Relaxed point defects in Sr2Zr7O16 (R-3)

Each is one defect in a periodic cell, named by the atoms that it adds and removes. Nearby atoms may have rearranged, and its site needn't be the most stable one. Unless it was free, the lattice is the bulk crystal's, which may come from another functional.

One interstitial Ca atom (CaO48Sr6Zr21, charge +2), loosely relaxed in r2SCAN:
76
Lattice="-3.2086 -1.8525 -8.9444 9.6257 -5.5574 0 0 -11.1148 0" pbc="T T T"
Sr 6.423 -14.801 -8.92
Zr -0.004 -7.387 -8.926
Sr 3.186 -5.551 -8.939
Sr -0.014 -3.705 -8.943
Zr -3.203 -1.853 -8.934
O 4.105 -14.569 -7.847
O 1.482 -13.009 -7.776
O 4.146 -11.53 -7.754
O -2.307 -11.442 -7.808
O 0.854 -8.956 -7.798
O -1.781 -7.375 -7.796
O 4.648 -7.368 -7.803
O 0.917 -5.879 -7.805
O -2.358 -3.393 -7.803
Ca 2.067 -10.929 -7.638
O 6.422 -14.82 -6.37
O 0.041 -11.099 -6.376
O 6.429 -11.096 -6.36
O 3.17 -9.277 -6.398
O -0.029 -3.71 -6.404
O 3.212 -5.562 -6.35
Zr 4.394 -15.048 -5.86
Zr 7.229 -12.937 -5.853
Zr -2.007 -10.923 -5.857
Zr 4.045 -7.417 -5.855
Zr 1.202 -5.326 -5.864
Zr -2.036 -3.908 -5.854
Zr 0.782 -13.015 -5.801
Zr 4.476 -10.888 -5.773
Zr 1.01 -9.274 -5.709
O 2.213 -14.52 -5.275
O 5.034 -13.028 -5.277
O 2.39 -11.39 -5.312
O -0.985 -8.909 -5.262
O 1.803 -7.434 -5.262
O -0.842 -5.795 -5.272
O 5.577 -5.812 -5.295
O -1.392 -1.917 -5.274
O 5.43 -8.948 -5.242
O 7.804 -16.577 -3.682
O 0.842 -12.72 -3.673
O 7.252 -12.722 -3.657
O 7.375 -9.574 -3.651
O 4.055 -7.154 -3.661
O 1.4 -5.48 -3.661
O 4.181 -4.013 -3.699
O 4.622 -11.04 -3.635
O 0.944 -9.57 -3.641
Zr 5.213 -13.195 -3.118
Zr 2.369 -11.149 -3.133
Zr 2.022 -7.553 -3.058
Zr 8.432 -7.616 -3.098
Zr -0.814 -5.57 -3.128
Zr 5.57 -5.555 -3.126
Zr 2.027 -3.5 -3.069
Zr 8.413 -14.601 -3.028
Zr 5.237 -9.036 -3.033
O 3.211 -12.967 -2.599
O 3.194 -9.265 -2.592
O 0.001 -7.402 -2.595
O 6.425 -7.391 -2.594
O -0.004 -3.704 -2.564
O 6.397 -14.823 -2.537
O 1.75 -11.149 -1.173
O 8.731 -7.06 -1.158
O 4.962 -5.565 -1.163
O 8.742 -15.096 -1.103
O 5.493 -12.672 -1.142
O 8.227 -11.152 -1.145
O 2.279 -7.08 -1.122
O 2.336 -3.996 -1.126
O 5.517 -9.491 -1.006
Sr 2.94 -9.267 -0.169
Sr 6.538 -7.131 -0.151
Zr 6.51 -11.276 -0.102
Sr 9.623 -9.258 -0.002

One interstitial Ca atom (CaO48Sr6Zr21), loosely relaxed in r2SCAN:
76
Lattice="-3.2086 -1.8525 -8.9444 9.6257 -5.5574 0 0 -11.1148 0" pbc="T T T"
Sr 6.403 -14.789 -8.937
Sr 0.003 -11.139 -8.925
Sr 6.429 -11.097 -8.856
Zr 0.013 -7.383 -8.927
Sr 3.187 -5.561 -8.923
O 4.072 -14.537 -7.817
O 1.461 -12.904 -7.8
O -2.329 -11.453 -7.77
O 4.16 -11.437 -7.795
O 0.832 -9.004 -7.811
O 4.611 -7.391 -7.786
O -1.786 -7.345 -7.811
O 0.951 -5.963 -7.783
O -2.35 -3.369 -7.819
O 0.079 -3.754 -6.698
Ca 6.374 -7.47 -6.455
O 6.428 -14.755 -6.41
O 3.135 -9.277 -6.445
O 0.004 -11.135 -6.332
O 6.457 -11.064 -6.279
O 3.179 -5.54 -6.329
Zr 4.387 -15.008 -5.857
Zr 7.235 -12.917 -5.86
Zr 4.403 -10.912 -5.854
Zr 1.163 -9.502 -5.868
Zr 0.828 -13.051 -5.838
Zr -1.911 -10.684 -5.82
Zr 3.728 -7.415 -5.784
Zr 1.18 -5.278 -5.789
Zr -1.697 -4.115 -5.755
O 2.306 -14.46 -5.299
O 5.01 -13.015 -5.296
O 2.371 -11.356 -5.274
O -0.936 -8.889 -5.301
O 1.74 -7.494 -5.255
O -0.778 -5.945 -5.31
O 5.59 -5.733 -5.287
O -1.369 -1.964 -5.319
O 5.276 -8.948 -5.236
O 7.813 -16.528 -3.742
O 7.256 -12.756 -3.691
O 4.599 -11.054 -3.66
O 7.336 -9.667 -3.669
O 0.955 -9.581 -3.654
O 3.993 -7.137 -3.69
O 4.217 -4.005 -3.684
O 0.834 -12.687 -3.642
O 1.468 -5.518 -3.607
Zr 2.402 -11.131 -3.15
Zr -1.135 -2.209 -3.184
Zr 8.427 -14.546 -3.099
Zr 5.214 -13.18 -3.094
Zr 5.225 -9.06 -3.073
Zr -0.758 -5.488 -3.083
Zr 5.599 -5.546 -3.09
Zr 1.941 -3.498 -3.118
Zr 1.993 -7.62 -3.006
O 6.447 -7.42 -2.721
O 3.192 -12.977 -2.644
O -0.012 -7.384 -2.576
O 6.425 -14.82 -2.504
O 3.213 -9.272 -2.546
O 0.01 -3.706 -2.276
O 5.493 -12.625 -1.151
O 1.795 -11.143 -1.171
O 8.665 -7.064 -1.201
O 5 -5.639 -1.15
O 2.399 -4.018 -1.154
O 8.754 -15.075 -1.145
O 8.184 -11.151 -1.132
O 5.563 -9.535 -1.122
O 2.272 -7.129 -1.086
Zr -0.005 -11.142 -0.291
Sr 3.226 -12.981 -0.108
Zr 6.425 -11.114 -0.004
Sr 6.415 -7.417 -0.025

One interstitial Ca atom (CaO48Sr6Zr21, charge -2), loosely relaxed in r2SCAN:
76
Lattice="-3.2086 -1.8525 -8.9444 9.6257 -5.5574 0 0 -11.1148 0" pbc="T T T"
Zr 3.189 -12.973 -8.912
Zr 0.007 -7.391 -8.907
Sr 6.422 -11.107 -8.829
Sr 3.212 -5.523 -8.832
O 4.013 -14.502 -7.779
O 1.408 -12.872 -7.791
O -2.42 -11.415 -7.806
O 4.131 -11.413 -7.785
O 0.883 -8.961 -7.791
O 4.557 -7.367 -7.827
O -1.749 -7.343 -7.785
O 0.949 -5.898 -7.789
O -2.474 -3.356 -7.724
Ca -0.912 -12.939 -7.609
O 6.399 -14.771 -6.669
O -0.014 -3.678 -6.664
O 3.192 -9.265 -6.367
O -0.049 -11.145 -6.327
O 6.427 -11.131 -6.277
O 3.195 -5.536 -6.271
Zr 4.489 -15.035 -5.793
Zr 7.199 -13.03 -5.804
Zr 4.416 -10.893 -5.826
Zr 1.166 -9.509 -5.824
Zr 3.995 -7.387 -5.811
Zr 1.144 -5.229 -5.797
Zr 7.52 -16.286 -5.747
Zr -1.955 -3.992 -5.74
Zr 0.947 -13.006 -5.604
O 2.334 -14.464 -5.282
O 4.957 -13.005 -5.299
O 5.435 -8.954 -5.255
O -0.897 -8.884 -5.319
O 1.814 -7.491 -5.257
O -0.828 -5.825 -5.277
O 5.569 -5.835 -5.302
O -1.445 -1.906 -5.329
O 2.366 -11.364 -5.213
O 0.998 -9.584 -3.653
O 4.044 -7.179 -3.676
O 7.871 -16.605 -3.627
O 7.247 -12.644 -3.634
O 4.577 -11.015 -3.644
O 7.347 -9.61 -3.611
O 1.435 -5.497 -3.622
O 4.144 -4.065 -3.624
O 0.851 -12.612 -3.514
Zr 8.3 -14.566 -3.163
Zr 5.275 -13.26 -3.156
Zr 8.467 -7.7 -3.156
Zr 5.241 -9.009 -3.097
Zr 1.975 -7.614 -3.11
Zr -0.787 -5.494 -3.074
Zr 5.644 -5.479 -3.101
Zr 1.939 -3.512 -3.087
Zr 2.419 -11.109 -3.014
O 3.223 -12.994 -2.641
O -0.028 -7.402 -2.647
O 6.444 -7.388 -2.643
O 3.21 -9.231 -2.516
O 6.402 -14.806 -2.266
O -0.002 -3.698 -2.27
O 8.746 -15.086 -1.162
O 5.513 -12.585 -1.164
O 8.173 -11.148 -1.119
O 5.561 -9.492 -1.122
O 2.276 -7.059 -1.14
O 8.664 -7.071 -1.137
O 4.976 -5.629 -1.127
O 2.368 -4.027 -1.132
O 1.87 -11.149 -0.989
Sr 3.397 -2.071 -0.19
Sr 3.352 -9.017 -0.124
Sr -0.02 -7.386 -0.088
Zr 9.421 -5.53 -0.095
Sr 6.428 -7.393 -0.001

One interstitial Ca atom (CaO48Sr6Zr21, charge -4), loosely relaxed in r2SCAN:
76
Lattice="-3.2086 -1.8525 -8.9444 9.6257 -5.5574 0 0 -11.1148 0" pbc="T T T"
Zr 0.002 -7.412 -8.92
Sr -0.015 -11.116 -8.815
Sr 6.425 -11.114 -8.825
Sr 3.207 -5.566 -8.816
O 4.024 -14.542 -7.792
O 1.435 -12.888 -7.8
O -2.305 -11.451 -7.812
O 4.165 -11.459 -7.801
O 0.795 -8.997 -7.795
O 4.647 -7.384 -7.817
O -1.768 -7.307 -7.794
O 0.98 -5.95 -7.786
O -2.353 -3.399 -7.818
O 6.423 -14.747 -6.686
O 3.139 -9.281 -6.7
O 0.067 -3.759 -6.702
Ca 6.406 -7.41 -6.502
O -0.018 -11.115 -6.233
O 6.427 -11.099 -6.245
O 3.217 -5.576 -6.236
Zr 4.482 -15.015 -5.808
Zr 0.811 -13.05 -5.819
Zr 7.175 -12.995 -5.795
Zr 4.348 -10.83 -5.827
Zr 1.251 -9.512 -5.794
Zr 1.2 -5.276 -5.782
Zr -1.733 -4.134 -5.757
Zr -1.973 -10.561 -5.739
Zr 3.713 -7.542 -5.732
O 2.303 -14.468 -5.297
O 4.959 -13.004 -5.305
O 2.371 -11.445 -5.328
O 5.376 -8.928 -5.29
O -0.87 -8.822 -5.323
O 1.672 -7.462 -5.298
O -0.787 -5.939 -5.309
O 5.622 -5.748 -5.284
O -1.376 -1.989 -5.318
O 7.889 -16.592 -3.661
O 7.347 -9.659 -3.672
O 0.836 -12.697 -3.645
O 7.25 -12.633 -3.62
O 4.644 -11.052 -3.647
O 0.908 -9.629 -3.617
O 4.003 -7.109 -3.65
O 1.463 -5.511 -3.61
O 4.163 -4.046 -3.635
Zr 8.311 -14.536 -3.162
Zr 2.461 -11.046 -3.198
Zr 8.475 -7.771 -3.195
Zr 5.259 -13.251 -3.134
Zr 5.112 -9.043 -3.124
Zr 2.027 -7.731 -3.085
Zr -0.743 -5.496 -3.102
Zr 5.656 -5.47 -3.113
Zr 1.944 -3.483 -3.12
O 6.423 -7.418 -2.765
O 3.216 -12.961 -2.694
O -0.006 -7.408 -2.66
O 6.417 -14.808 -2.26
O 3.205 -9.282 -2.258
O 0.008 -3.705 -2.262
O 8.773 -15.075 -1.171
O 1.786 -11.195 -1.191
O 5.599 -9.542 -1.153
O 8.651 -7.077 -1.203
O 4.991 -5.646 -1.152
O 5.479 -12.602 -1.146
O 8.202 -11.169 -1.129
O 2.255 -7.082 -1.124
O 2.397 -3.983 -1.14
Zr -0.009 -11.12 -0.328
Sr 3.233 -12.969 -0.133
Sr -0.006 -7.392 -0.103
Sr 6.403 -7.425 -0.132
Zr 6.42 -11.115 -0.008

One interstitial Ca atom (CaO48Sr6Zr21, charge -3, atomic moments summing to 0.8 μB), loosely relaxed in r2SCAN:
76
Lattice="-3.2086 -1.8525 -8.9444 9.6257 -5.5574 0 0 -11.1148 0" pbc="T T T"
Zr 3.185 -12.975 -8.909
Zr 0.007 -7.379 -8.917
Sr 6.42 -11.106 -8.826
Sr 3.22 -5.529 -8.833
O 4.008 -14.508 -7.778
O 1.4 -12.868 -7.848
O -2.435 -11.402 -7.797
O 4.128 -11.419 -7.781
O 0.892 -8.952 -7.799
O 4.564 -7.369 -7.826
O -1.743 -7.341 -7.782
O 0.96 -5.899 -7.798
O -2.487 -3.374 -7.731
Ca -0.911 -12.943 -7.557
O 6.387 -14.756 -6.668
O -0.018 -3.706 -6.663
O -0.068 -11.1 -6.352
O 3.194 -9.262 -6.385
O 6.418 -11.135 -6.27
O 3.198 -5.551 -6.283
Zr 7.516 -16.271 -5.761
Zr 4.471 -15.037 -5.785
Zr 7.193 -13.024 -5.797
Zr 4.408 -10.89 -5.82
Zr 1.164 -9.511 -5.827
Zr 3.994 -7.392 -5.816
Zr 1.145 -5.23 -5.793
Zr -1.943 -3.991 -5.73
Zr 0.907 -12.999 -5.614
O 2.333 -14.51 -5.279
O 4.944 -13.006 -5.292
O 5.429 -8.953 -5.255
O -0.899 -8.873 -5.316
O 1.817 -7.494 -5.256
O -0.827 -5.844 -5.276
O 5.567 -5.83 -5.305
O -1.464 -1.907 -5.329
O 2.358 -11.338 -5.211
O 4.043 -7.173 -3.678
O 7.875 -16.599 -3.638
O 7.248 -12.647 -3.628
O 4.579 -11.014 -3.643
O 0.991 -9.577 -3.65
O 7.325 -9.634 -3.599
O 1.435 -5.5 -3.618
O 4.153 -4.067 -3.613
O 0.86 -12.612 -3.445
Zr 8.308 -14.565 -3.158
Zr 5.28 -13.267 -3.155
Zr 8.485 -7.697 -3.175
Zr 5.246 -9.008 -3.097
Zr 1.976 -7.612 -3.111
Zr -0.783 -5.478 -3.077
Zr 5.652 -5.479 -3.108
Zr 1.929 -3.487 -3.117
Zr 2.414 -11.117 -3.014
O 6.445 -7.385 -2.659
O 3.241 -12.992 -2.638
O -0.026 -7.398 -2.645
O 3.211 -9.229 -2.521
O 6.411 -14.812 -2.263
O -0.002 -3.702 -2.254
O 8.758 -15.092 -1.165
O 5.524 -12.598 -1.164
O 8.179 -11.153 -1.116
O 5.569 -9.486 -1.125
O 2.273 -7.06 -1.139
O 8.656 -7.069 -1.133
O 4.985 -5.632 -1.13
O 2.373 -4.022 -1.134
O 1.884 -11.144 -0.99
Sr 3.398 -2.054 -0.186
Sr 3.357 -9.031 -0.12
Sr -0.02 -7.391 -0.087
Zr 9.451 -5.545 -0.086
Sr 6.439 -7.393 -0.012

One interstitial Ca atom (CaO48Sr6Zr21, charge -1, atomic moments summing to 0.6 μB), loosely relaxed in r2SCAN:
76
Lattice="-3.2086 -1.8525 -8.9444 9.6257 -5.5574 0 0 -11.1148 0" pbc="T T T"
Zr 3.189 -12.961 -8.913
Sr 3.229 -9.26 -8.936
Zr 0.006 -7.392 -8.907
Sr 3.206 -5.532 -8.873
Sr 6.411 -11.095 -8.838
O 4.024 -14.516 -7.792
O 1.419 -12.878 -7.789
O -2.417 -11.412 -7.788
O 4.13 -11.427 -7.774
O 0.882 -8.957 -7.786
O 4.554 -7.367 -7.827
O -1.761 -7.342 -7.79
O 0.941 -5.902 -7.792
O -2.474 -3.347 -7.728
Ca -0.897 -12.941 -7.629
O -0.015 -3.675 -6.667
O 6.4 -14.765 -6.574
O 3.195 -9.267 -6.369
O -0.038 -11.15 -6.335
O 6.427 -11.117 -6.285
O 3.183 -5.544 -6.293
Zr 7.546 -16.319 -5.764
Zr 4.441 -15.04 -5.83
Zr 7.225 -12.986 -5.826
Zr 4.413 -10.895 -5.82
Zr 1.171 -9.504 -5.824
Zr 3.993 -7.388 -5.815
Zr 1.138 -5.227 -5.802
Zr -1.953 -3.977 -5.741
Zr 0.943 -13.005 -5.603
O 2.338 -14.463 -5.29
O 4.993 -13.02 -5.282
O 5.43 -8.951 -5.251
O -0.915 -8.901 -5.308
O 1.818 -7.496 -5.252
O -0.831 -5.829 -5.284
O 5.564 -5.796 -5.288
O -1.454 -1.896 -5.335
O 2.366 -11.359 -5.203
O 7.254 -12.688 -3.652
O 4.051 -7.16 -3.668
O 7.84 -16.593 -3.64
O 4.588 -11.029 -3.634
O 0.978 -9.581 -3.639
O 7.346 -9.615 -3.614
O 1.436 -5.496 -3.628
O 4.183 -4.035 -3.648
O 0.846 -12.608 -3.514
Zr 8.469 -7.705 -3.161
Zr 8.352 -14.566 -3.137
Zr 5.248 -13.218 -3.13
Zr 5.248 -9.018 -3.098
Zr 1.981 -7.604 -3.104
Zr -0.785 -5.489 -3.071
Zr 5.621 -5.521 -3.08
Zr 1.932 -3.512 -3.093
Zr 2.404 -11.104 -3.005
O 3.208 -12.991 -2.629
O -0.019 -7.393 -2.622
O 6.446 -7.399 -2.634
O 3.214 -9.228 -2.533
O 6.402 -14.809 -2.359
O -0.002 -3.699 -2.272
O 5.506 -12.6 -1.16
O 8.736 -15.077 -1.149
O 8.171 -11.151 -1.121
O 5.562 -9.505 -1.123
O 2.283 -7.06 -1.134
O 8.664 -7.066 -1.143
O 4.987 -5.63 -1.122
O 2.37 -4.039 -1.144
O 1.862 -11.134 -0.987
Sr 3.382 -2.085 -0.181
Sr 3.361 -9.015 -0.132
Zr 9.418 -5.541 -0.087
Sr -0.017 -7.382 -0.047

One interstitial Ca atom (CaO48Sr6Zr21, charge +1, atomic moments summing to 0.8 μB), loosely relaxed in r2SCAN:
76
Lattice="-3.2086 -1.8525 -8.9444 9.6257 -5.5574 0 0 -11.1148 0" pbc="T T T"
Sr 6.41 -14.794 -8.927
Zr -3.205 -12.958 -8.936
Sr 6.414 -11.114 -8.943
Zr 0.002 -7.404 -8.923
O 0.861 -8.964 -7.863
O 4.099 -14.559 -7.846
O 1.471 -13.046 -7.781
O 4.165 -11.539 -7.751
O -2.312 -11.433 -7.811
O -1.78 -7.375 -7.799
O 4.647 -7.352 -7.812
O 0.918 -5.881 -7.807
O -2.362 -3.393 -7.798
Ca 2.048 -10.933 -7.569
O 6.411 -14.823 -6.395
O 0.019 -11.138 -6.381
O 6.441 -11.102 -6.355
O 3.23 -9.273 -6.436
O 3.221 -5.549 -6.365
O -0.035 -3.729 -6.4
Zr 4.396 -15.044 -5.865
Zr -2.002 -10.913 -5.855
Zr 4.041 -7.415 -5.856
Zr 1.213 -5.343 -5.86
Zr 0.771 -13.026 -5.805
Zr 7.24 -12.959 -5.849
Zr 4.486 -10.882 -5.782
Zr -2.034 -3.915 -5.849
Zr 1.059 -9.322 -5.718
O 2.211 -14.522 -5.273
O 5.039 -13.029 -5.277
O 2.391 -11.383 -5.3
O -1.016 -8.937 -5.253
O 1.858 -7.423 -5.272
O -0.835 -5.81 -5.268
O 5.579 -5.803 -5.289
O -1.405 -1.924 -5.266
O 5.443 -8.94 -5.238
O 7.804 -16.589 -3.673
O 0.835 -12.717 -3.671
O 7.249 -12.714 -3.655
O 4.059 -7.154 -3.655
O 1.394 -5.479 -3.659
O 4.18 -4.011 -3.696
O 4.623 -11.031 -3.638
O 0.927 -9.569 -3.587
O 7.378 -9.574 -3.649
Zr 5.21 -13.189 -3.115
Zr 2.358 -11.134 -3.138
Zr 2.007 -7.568 -3.079
Zr 8.428 -7.614 -3.089
Zr -0.817 -5.564 -3.121
Zr 5.573 -5.554 -3.125
Zr 2.029 -3.496 -3.068
Zr 8.424 -14.598 -3.047
Zr 5.233 -9.031 -3.032
O 3.206 -12.961 -2.599
O 3.195 -9.258 -2.584
O -0.009 -7.394 -2.588
O 6.424 -7.391 -2.589
O -0.001 -3.698 -2.559
O 6.401 -14.82 -2.548
O 1.752 -11.147 -1.16
O 4.964 -5.55 -1.168
O 8.736 -15.092 -1.105
O 5.495 -12.667 -1.149
O 8.215 -11.143 -1.149
O 2.265 -7.071 -1.14
O 8.727 -7.063 -1.148
O 2.334 -3.991 -1.13
O 5.509 -9.482 -1.016
Sr 2.949 -9.246 -0.165
Zr 6.486 -11.24 -0.084
Sr 6.514 -7.137 -0.137
Sr 6.395 -14.804 -0.002
Sr 3.195 -1.851 0
